Relaxed surfaces of ScGaO3 (P63cm)

Miller indices refer to the conventional cell with roughly a = 5.7 Å, c = 11.6 Å. A slab's termination, or an adsorbate's site, needn't be the most stable one. Unless it was free, the lattice is the bulk crystal's, which may come from another functional.

A (11-20) slab (18 Ga, 54 O and 18 Sc atoms), relaxed in r2SCAN:
90
Lattice="9.9061 0 0 0 11.5074 0 0 0 22.8385" pbc="T T F"
O 0 1.694 7.451
O 3.403 1.827 7.638
O 6.503 1.827 7.638
O 3.194 9.723 7.583
O 6.712 9.723 7.583
O 0 9.599 7.713
Ga 0 11.401 7.846
Ga 3.3 0.015 7.861
Ga 6.606 0.015 7.861
O 4.953 5.261 8.531
O 1.649 6.206 8.49
O 8.257 6.206 8.49
Sc 1.619 2.491 8.618
Sc 8.287 2.491 8.618
Sc 4.953 3.047 8.605
Sc 1.679 8.495 8.615
Sc 8.227 8.495 8.615
Sc 4.953 9.059 8.666
O 1.644 0.209 8.788
O 8.262 0.209 8.788
O 4.953 11.257 8.8
O 0 3.785 9.165
Ga 0 5.745 9.237
Ga 3.291 5.737 9.27
Ga 6.615 5.737 9.27
O 3.509 7.748 9.368
O 6.397 7.748 9.368
O 3.076 3.767 9.496
O 6.83 3.767 9.496
O 0 7.797 9.664
O 4.953 1.922 10.346
O 1.815 9.599 10.436
O 8.091 9.599 10.436
O 1.492 1.899 10.608
O 8.414 1.899 10.608
Ga 4.953 0.001 10.697
O 4.953 9.615 10.721
Ga 1.651 11.484 10.684
Ga 8.255 11.484 10.684
O 0 5.408 11.23
O 3.298 6.006 11.246
O 6.608 6.006 11.246
Sc 3.296 2.675 11.433
Sc 6.61 2.675 11.433
Sc 0 3.143 11.416
Sc 3.296 8.429 11.406
Sc 6.61 8.429 11.406
Sc 0 8.897 11.423
O 3.298 0.252 11.593
O 6.608 0.252 11.593
O 0 11.161 11.608
O 4.953 3.861 12.117
Ga 4.953 5.755 12.142
Ga 1.651 5.731 12.155
Ga 8.255 5.731 12.155
O 1.492 7.652 12.231
O 8.414 7.652 12.231
O 1.815 3.845 12.403
O 8.091 3.845 12.403
O 4.953 7.675 12.493
O 0 2.043 13.175
O 3.076 9.521 13.343
O 6.83 9.521 13.343
O 3.509 1.994 13.471
O 6.397 1.994 13.471
Ga 0 11.498 13.601
Ga 3.291 11.49 13.569
Ga 6.615 11.49 13.569
O 0 9.539 13.674
O 4.953 5.503 14.039
O 1.644 5.963 14.051
O 8.262 5.963 14.051
Sc 1.679 2.742 14.224
Sc 8.227 2.742 14.224
Sc 4.953 3.306 14.173
Sc 1.619 8.245 14.221
Sc 8.287 8.245 14.221
Sc 4.953 8.801 14.234
O 1.649 0.452 14.348
O 8.257 0.452 14.348
O 4.953 11.015 14.307
Ga 0 5.647 14.993
Ga 3.3 5.768 14.978
Ga 6.606 5.768 14.978
O 0 3.846 15.125
O 3.403 7.581 15.2
O 6.503 7.581 15.2
O 3.194 3.969 15.255
O 6.712 3.969 15.255
O 0 7.448 15.387

A (11-20) slab with OH added as an adsorbate (18 Ga, 1 H, 55 O and 18 Sc atoms, net moment 1 μB), relaxed in r2SCAN with the first 51 atoms held:
92
Lattice="9.9061 0 0 0 11.5074 0 0 0 22.8385" pbc="T T F"
O 0 1.694 6.201
O 3.194 9.723 6.333
O 6.712 9.723 6.333
O 3.403 1.827 6.388
O 6.503 1.827 6.388
O 0 9.599 6.463
Ga 3.3 0.015 6.611
Ga 6.606 0.015 6.611
Ga 0 11.401 6.596
O 1.649 6.206 7.24
O 8.257 6.206 7.24
O 4.953 5.261 7.281
Sc 1.619 2.491 7.368
Sc 8.287 2.491 7.368
Sc 4.953 3.047 7.355
Sc 1.679 8.495 7.365
Sc 8.227 8.495 7.365
Sc 4.953 9.059 7.416
O 1.644 0.209 7.538
O 8.262 0.209 7.538
O 4.953 11.257 7.55
O 0 3.785 7.915
Ga 0 5.745 7.987
Ga 3.291 5.737 8.02
Ga 6.615 5.737 8.02
O 3.509 7.748 8.118
O 6.397 7.748 8.118
O 3.076 3.767 8.246
O 6.83 3.767 8.246
O 0 7.797 8.414
O 4.953 1.922 9.096
O 1.815 9.599 9.186
O 8.091 9.599 9.186
Ga 4.953 0.001 9.447
O 1.492 1.899 9.358
O 8.414 1.899 9.358
Ga 1.651 11.484 9.434
Ga 8.255 11.484 9.434
O 4.953 9.615 9.471
O 0 5.408 9.98
O 3.298 6.006 9.996
O 6.608 6.006 9.996
Sc 3.296 2.675 10.183
Sc 6.61 2.675 10.183
Sc 0 3.143 10.166
Sc 3.296 8.429 10.156
Sc 6.61 8.429 10.156
Sc 0 8.897 10.173
O 3.298 0.252 10.343
O 6.608 0.252 10.343
O 0 11.161 10.358
O 4.953 3.845 10.838
Ga 4.953 5.762 10.893
Ga 1.668 5.731 10.959
Ga 8.239 5.73 10.959
O 1.492 7.64 10.987
O 8.414 7.639 10.986
O 1.809 3.836 11.169
O 8.101 3.832 11.173
O 4.953 7.698 11.231
O 0.005 2.174 12.012
O 3.044 9.557 12.072
O 6.859 9.555 12.071
O 3.511 1.979 12.218
O 6.393 1.979 12.217
Ga 3.293 11.486 12.291
Ga 6.611 11.485 12.293
O 9.905 9.478 12.429
Ga 9.9 11.327 12.381
O 4.953 5.49 12.737
Sc 4.953 3.319 12.898
O 1.702 5.939 12.871
O 8.202 5.94 12.87
O 1.593 0.483 13.021
O 8.304 0.481 13.029
Sc 1.764 2.81 13.029
Sc 8.142 2.8 13.032
Sc 1.652 8.18 12.991
Sc 8.254 8.18 12.99
Sc 4.953 8.814 12.982
O 4.952 11.029 13.054
Ga 9.905 5.664 13.716
O 9.904 3.845 13.887
O 3.416 7.649 13.906
O 6.489 7.649 13.905
O 3.201 3.929 14.002
O 6.705 3.926 14
Ga 3.495 5.791 13.971
Ga 6.411 5.79 13.97
O -0.001 7.453 14.148
O 4.956 5.749 15.335
H 4.955 4.9 15.789

A (11-20) slab with OH added as an adsorbate (18 Ga, 1 H, 55 O and 18 Sc atoms, net moment 1 μB), relaxed in r2SCAN with the first 51 atoms held:
92
Lattice="9.9061 0 0 0 11.5074 0 0 0 22.8385" pbc="T T F"
O 0 1.694 6.201
O 3.194 9.723 6.333
O 6.712 9.723 6.333
O 3.403 1.827 6.388
O 6.503 1.827 6.388
O 0 9.599 6.463
Ga 3.3 0.015 6.611
Ga 6.606 0.015 6.611
Ga 0 11.401 6.596
O 1.649 6.206 7.24
O 8.257 6.206 7.24
O 4.953 5.261 7.281
Sc 1.619 2.491 7.368
Sc 8.287 2.491 7.368
Sc 4.953 3.047 7.355
Sc 1.679 8.495 7.365
Sc 8.227 8.495 7.365
Sc 4.953 9.059 7.416
O 1.644 0.209 7.538
O 8.262 0.209 7.538
O 4.953 11.257 7.55
O 0 3.785 7.915
Ga 0 5.745 7.987
Ga 3.291 5.737 8.02
Ga 6.615 5.737 8.02
O 3.509 7.748 8.118
O 6.397 7.748 8.118
O 3.076 3.767 8.246
O 6.83 3.767 8.246
O 0 7.797 8.414
O 4.953 1.922 9.096
O 1.815 9.599 9.186
O 8.091 9.599 9.186
Ga 4.953 0.001 9.447
O 1.492 1.899 9.358
O 8.414 1.899 9.358
Ga 1.651 11.484 9.434
Ga 8.255 11.484 9.434
O 4.953 9.615 9.471
O 0 5.408 9.98
O 3.298 6.006 9.996
O 6.608 6.006 9.996
Sc 3.296 2.675 10.183
Sc 6.61 2.675 10.183
Sc 0 3.143 10.166
Sc 3.296 8.429 10.156
Sc 6.61 8.429 10.156
Sc 0 8.897 10.173
O 3.298 0.252 10.343
O 6.608 0.252 10.343
O 0 11.161 10.358
O 4.941 3.876 10.892
Ga 1.647 5.729 10.908
Ga 4.971 5.763 10.942
Ga 8.223 5.716 10.965
O 8.423 7.626 11.02
O 1.493 7.651 10.979
O 1.818 3.841 11.154
O 8.109 3.826 11.167
O 4.951 7.664 11.261
O 0.052 2 11.887
O 6.836 9.564 11.991
O 3.053 9.533 12.079
O 3.494 1.98 12.209
O 6.388 1.966 12.189
Ga 0.03 11.477 12.342
Ga 3.279 11.48 12.316
Ga 6.623 11.471 12.305
O 0.006 9.542 12.415
O 1.613 5.947 12.815
Sc 8.31 2.649 12.946
Sc 4.892 3.281 12.923
O 5.063 5.476 12.902
O 8.093 5.907 12.9
Sc 1.681 2.74 12.968
Sc 1.608 8.221 12.966
Sc 8.271 8.306 12.967
Sc 4.948 8.863 12.972
O 4.953 11.029 13.046
O 1.657 0.442 13.127
O 8.276 0.437 13.064
Ga 9.82 5.639 13.736
Ga 3.303 5.764 13.731
O 9.876 3.827 13.838
O 3.403 7.572 13.914
O 6.483 7.867 13.94
O 6.65 3.323 14.012
O 3.17 3.965 13.979
Ga 6.524 6.044 13.991
O 9.863 7.443 14.09
H 6.626 4.404 15.641
O 6.607 5.37 15.641

A (11-20) slab with OH added as an adsorbate (18 Ga, 1 H, 55 O and 18 Sc atoms, net moment 1 μB), relaxed in r2SCAN with the first 51 atoms held:
92
Lattice="9.9061 0 0 0 11.5074 0 0 0 22.8385" pbc="T T F"
O 0 1.694 6.201
O 3.194 9.723 6.333
O 6.712 9.723 6.333
O 3.403 1.827 6.388
O 6.503 1.827 6.388
O 0 9.599 6.463
Ga 3.3 0.015 6.611
Ga 6.606 0.015 6.611
Ga 0 11.401 6.596
O 1.649 6.206 7.24
O 8.257 6.206 7.24
O 4.953 5.261 7.281
Sc 1.619 2.491 7.368
Sc 8.287 2.491 7.368
Sc 4.953 3.047 7.355
Sc 1.679 8.495 7.365
Sc 8.227 8.495 7.365
Sc 4.953 9.059 7.416
O 1.644 0.209 7.538
O 8.262 0.209 7.538
O 4.953 11.257 7.55
O 0 3.785 7.915
Ga 0 5.745 7.987
Ga 3.291 5.737 8.02
Ga 6.615 5.737 8.02
O 3.509 7.748 8.118
O 6.397 7.748 8.118
O 3.076 3.767 8.246
O 6.83 3.767 8.246
O 0 7.797 8.414
O 4.953 1.922 9.096
O 1.815 9.599 9.186
O 8.091 9.599 9.186
Ga 4.953 0.001 9.447
O 1.492 1.899 9.358
O 8.414 1.899 9.358
Ga 1.651 11.484 9.434
Ga 8.255 11.484 9.434
O 4.953 9.615 9.471
O 0 5.408 9.98
O 3.298 6.006 9.996
O 6.608 6.006 9.996
Sc 3.296 2.675 10.183
Sc 6.61 2.675 10.183
Sc 0 3.143 10.166
Sc 3.296 8.429 10.156
Sc 6.61 8.429 10.156
Sc 0 8.897 10.173
O 3.298 0.252 10.343
O 6.608 0.252 10.343
O 0 11.161 10.358
O 4.962 3.85 10.875
Ga 1.65 5.731 10.9
Ga 4.955 5.756 10.89
Ga 8.264 5.787 10.919
O 1.5 7.647 10.969
O 8.415 7.683 11.015
O 8.092 3.875 11.142
O 1.796 3.83 11.163
O 4.939 7.666 11.243
O 9.842 2.022 11.962
O 6.772 9.532 12.015
O 3.082 9.53 12.091
O 3.518 1.998 12.216
O 6.464 1.984 12.253
Ga 0.048 11.489 12.322
Ga 3.298 11.489 12.318
Ga 6.592 11.466 12.32
O 0.067 9.554 12.383
O 4.944 5.487 12.784
O 8.263 5.928 12.823
O 1.644 5.96 12.794
Sc 4.954 3.296 12.929
Sc 1.683 2.748 12.985
Sc 8.222 2.911 12.975
Sc 1.625 8.243 12.955
Sc 4.956 8.805 12.984
O 8.278 0.329 13.131
O 1.664 0.478 13.103
Sc 8.272 8.405 13.084
O 4.942 11.036 13.08
Ga 0.002 5.689 13.745
Ga 3.298 5.768 13.724
Ga 6.595 5.795 13.716
O 0.021 3.877 13.887
O 3.4 7.577 13.948
O 6.468 7.588 13.933
O 3.192 3.962 14.001
O 6.694 3.994 14.027
O 0.014 7.481 14.143
O 7.91 10.057 14.429
H 8.579 10.425 15.018

A (11-20) slab with OH added as an adsorbate (18 Ga, 1 H, 55 O and 18 Sc atoms, net moment 1 μB), relaxed in r2SCAN with the first 51 atoms held:
92
Lattice="9.9061 0 0 0 11.5074 0 0 0 22.8385" pbc="T T F"
O 0 1.694 6.201
O 3.194 9.723 6.333
O 6.712 9.723 6.333
O 3.403 1.827 6.388
O 6.503 1.827 6.388
O 0 9.599 6.463
Ga 3.3 0.015 6.611
Ga 6.606 0.015 6.611
Ga 0 11.401 6.596
O 1.649 6.206 7.24
O 8.257 6.206 7.24
O 4.953 5.261 7.281
Sc 1.619 2.491 7.368
Sc 8.287 2.491 7.368
Sc 4.953 3.047 7.355
Sc 1.679 8.495 7.365
Sc 8.227 8.495 7.365
Sc 4.953 9.059 7.416
O 1.644 0.209 7.538
O 8.262 0.209 7.538
O 4.953 11.257 7.55
O 0 3.785 7.915
Ga 0 5.745 7.987
Ga 3.291 5.737 8.02
Ga 6.615 5.737 8.02
O 3.509 7.748 8.118
O 6.397 7.748 8.118
O 3.076 3.767 8.246
O 6.83 3.767 8.246
O 0 7.797 8.414
O 4.953 1.922 9.096
O 1.815 9.599 9.186
O 8.091 9.599 9.186
Ga 4.953 0.001 9.447
O 1.492 1.899 9.358
O 8.414 1.899 9.358
Ga 1.651 11.484 9.434
Ga 8.255 11.484 9.434
O 4.953 9.615 9.471
O 0 5.408 9.98
O 3.298 6.006 9.996
O 6.608 6.006 9.996
Sc 3.296 2.675 10.183
Sc 6.61 2.675 10.183
Sc 0 3.143 10.166
Sc 3.296 8.429 10.156
Sc 6.61 8.429 10.156
Sc 0 8.897 10.173
O 3.298 0.252 10.343
O 6.608 0.252 10.343
O 0 11.161 10.358
O 4.953 3.854 10.876
Ga 1.652 5.718 10.909
Ga 4.953 5.75 10.893
Ga 8.254 5.717 10.909
O 1.494 7.651 10.975
O 8.412 7.651 10.975
O 1.815 3.841 11.169
O 8.091 3.841 11.169
O 4.953 7.665 11.244
O 0 2.021 11.915
O 3.092 9.509 12.075
O 6.815 9.509 12.075
O 3.506 1.984 12.244
O 6.4 1.983 12.244
Ga 0 11.491 12.335
Ga 3.307 11.48 12.304
Ga 6.599 11.48 12.304
O 0 9.532 12.386
O 4.953 5.496 12.797
O 1.642 6.015 12.809
O 8.264 6.015 12.81
Sc 4.953 3.3 12.931
Sc 1.659 2.654 13.031
Sc 8.246 2.654 13.03
Sc 1.638 8.286 12.95
Sc 8.268 8.286 12.95
Sc 4.953 8.782 12.987
O 1.664 0.39 13.064
O 8.242 0.39 13.064
O 4.953 10.998 13.063
O 0 4.009 13.713
Ga 0 5.814 13.738
Ga 3.297 5.767 13.734
Ga 6.609 5.767 13.734
O 3.177 3.97 14.023
O 6.728 3.97 14.022
O 3.409 7.583 13.958
O 6.497 7.584 13.958
O 0 7.565 14.179
O 9.904 2.141 14.638
H 9.903 2.515 15.528

A (11-20) slab (18 Ga, 54 O and 18 Sc atoms), relaxed in HSE06+D4 with the first 51 atoms held:
90
Lattice="9.9061 0 0 0 11.5074 0 0 0 22.8385" pbc="T T F"
O 0 1.694 6.201
O 3.194 9.723 6.333
O 6.712 9.723 6.333
O 3.403 1.827 6.388
O 6.503 1.827 6.388
O 0 9.599 6.463
Ga 3.3 0.015 6.611
Ga 6.606 0.015 6.611
Ga 0 11.401 6.596
O 1.649 6.206 7.24
O 8.257 6.206 7.24
O 4.953 5.261 7.281
Sc 1.619 2.491 7.368
Sc 8.287 2.491 7.368
Sc 4.953 3.047 7.355
Sc 1.679 8.495 7.365
Sc 8.227 8.495 7.365
Sc 4.953 9.059 7.416
O 1.644 0.209 7.538
O 8.262 0.209 7.538
O 4.953 11.257 7.55
O 0 3.785 7.915
Ga 0 5.745 7.987
Ga 3.291 5.737 8.02
Ga 6.615 5.737 8.02
O 3.509 7.748 8.118
O 6.397 7.748 8.118
O 3.076 3.767 8.246
O 6.83 3.767 8.246
O 0 7.797 8.414
O 4.953 1.922 9.096
O 1.815 9.599 9.186
O 8.091 9.599 9.186
Ga 4.953 0.001 9.447
O 1.492 1.899 9.358
O 8.414 1.899 9.358
Ga 1.651 11.484 9.434
Ga 8.255 11.484 9.434
O 4.953 9.615 9.471
O 0 5.408 9.98
O 3.298 6.006 9.996
O 6.608 6.006 9.996
Sc 3.296 2.675 10.183
Sc 6.61 2.675 10.183
Sc 0 3.143 10.166
Sc 3.296 8.429 10.156
Sc 6.61 8.429 10.156
Sc 0 8.897 10.173
O 3.298 0.252 10.343
O 6.608 0.252 10.343
O 0 11.161 10.358
O 4.953 3.856 10.85
Ga 1.651 5.731 10.881
Ga 8.255 5.731 10.881
Ga 4.953 5.75 10.869
O 1.494 7.654 10.961
O 8.412 7.654 10.961
O 1.813 3.843 11.131
O 8.093 3.843 11.131
O 4.953 7.674 11.219
O 0 2.056 11.911
O 3.08 9.51 12.071
O 6.826 9.51 12.071
O 3.505 2.002 12.2
O 6.401 2.002 12.2
Ga 0 11.493 12.325
Ga 3.291 11.486 12.293
Ga 6.616 11.486 12.293
O 0 9.527 12.392
O 4.953 5.501 12.755
O 1.643 5.961 12.767
O 8.263 5.961 12.767
Sc 1.679 2.749 12.937
Sc 8.227 2.749 12.937
Sc 4.953 3.305 12.89
Sc 1.619 8.24 12.936
Sc 8.287 8.24 12.936
Sc 4.953 8.793 12.946
O 4.953 11.008 13.017
O 1.649 0.448 13.056
O 8.257 0.448 13.056
Ga 0 5.646 13.696
Ga 3.3 5.767 13.68
Ga 6.606 5.767 13.68
O 0 3.85 13.839
O 3.4 7.575 13.905
O 6.506 7.575 13.905
O 3.197 3.973 13.963
O 6.709 3.973 13.963
O 0 7.445 14.088

A (11-20) slab with OH added as an adsorbate (18 Ga, 1 H, 55 O and 18 Sc atoms, net moment 1 μB), relaxed in HSE06+D4 with the first 51 atoms held:
92
Lattice="9.9061 0 0 0 11.5074 0 0 0 22.8385" pbc="T T F"
O 0 1.694 6.201
O 3.194 9.723 6.333
O 6.712 9.723 6.333
O 3.403 1.827 6.388
O 6.503 1.827 6.388
O 0 9.599 6.463
Ga 3.3 0.015 6.611
Ga 6.606 0.015 6.611
Ga 0 11.401 6.596
O 1.649 6.206 7.24
O 8.257 6.206 7.24
O 4.953 5.261 7.281
Sc 1.619 2.491 7.368
Sc 8.287 2.491 7.368
Sc 4.953 3.047 7.355
Sc 1.679 8.495 7.365
Sc 8.227 8.495 7.365
Sc 4.953 9.059 7.416
O 1.644 0.209 7.538
O 8.262 0.209 7.538
O 4.953 11.257 7.55
O 0 3.785 7.915
Ga 0 5.745 7.987
Ga 3.291 5.737 8.02
Ga 6.615 5.737 8.02
O 3.509 7.748 8.118
O 6.397 7.748 8.118
O 3.076 3.767 8.246
O 6.83 3.767 8.246
O 0 7.797 8.414
O 4.953 1.922 9.096
O 1.815 9.599 9.186
O 8.091 9.599 9.186
Ga 4.953 0.001 9.447
O 1.492 1.899 9.358
O 8.414 1.899 9.358
Ga 1.651 11.484 9.434
Ga 8.255 11.484 9.434
O 4.953 9.615 9.471
O 0 5.408 9.98
O 3.298 6.006 9.996
O 6.608 6.006 9.996
Sc 3.296 2.675 10.183
Sc 6.61 2.675 10.183
Sc 0 3.143 10.166
Sc 3.296 8.429 10.156
Sc 6.61 8.429 10.156
Sc 0 8.897 10.173
O 3.298 0.252 10.343
O 6.608 0.252 10.343
O 0 11.161 10.358
O 4.939 3.872 10.875
Ga 1.647 5.729 10.885
Ga 8.222 5.715 10.945
Ga 4.972 5.759 10.922
O 8.421 7.628 11.004
O 1.495 7.654 10.96
O 1.817 3.84 11.132
O 8.111 3.823 11.148
O 4.952 7.664 11.238
O 0.054 2.01 11.873
O 6.834 9.561 11.968
O 3.057 9.523 12.057
O 3.489 1.989 12.188
O 6.394 1.981 12.173
Ga 0.032 11.473 12.317
Ga 3.278 11.476 12.291
Ga 6.621 11.476 12.28
O 0.009 9.534 12.386
O 1.612 5.944 12.782
Sc 8.314 2.645 12.91
Sc 1.681 2.749 12.933
Sc 4.888 3.277 12.89
O 5.067 5.471 12.871
O 8.087 5.899 12.869
Sc 1.609 8.216 12.932
Sc 8.273 8.314 12.932
Sc 4.948 8.864 12.932
O 8.278 0.436 13.022
O 4.953 11.025 13.006
O 1.657 0.44 13.087
Ga 9.817 5.637 13.688
Ga 3.303 5.762 13.684
O 9.874 3.83 13.798
O 3.172 3.968 13.934
O 3.401 7.566 13.867
O 6.487 7.878 13.893
O 6.638 3.268 13.995
Ga 6.52 6.063 13.95
O 9.861 7.439 14.036
H 6.602 4.418 15.597
O 6.588 5.381 15.592
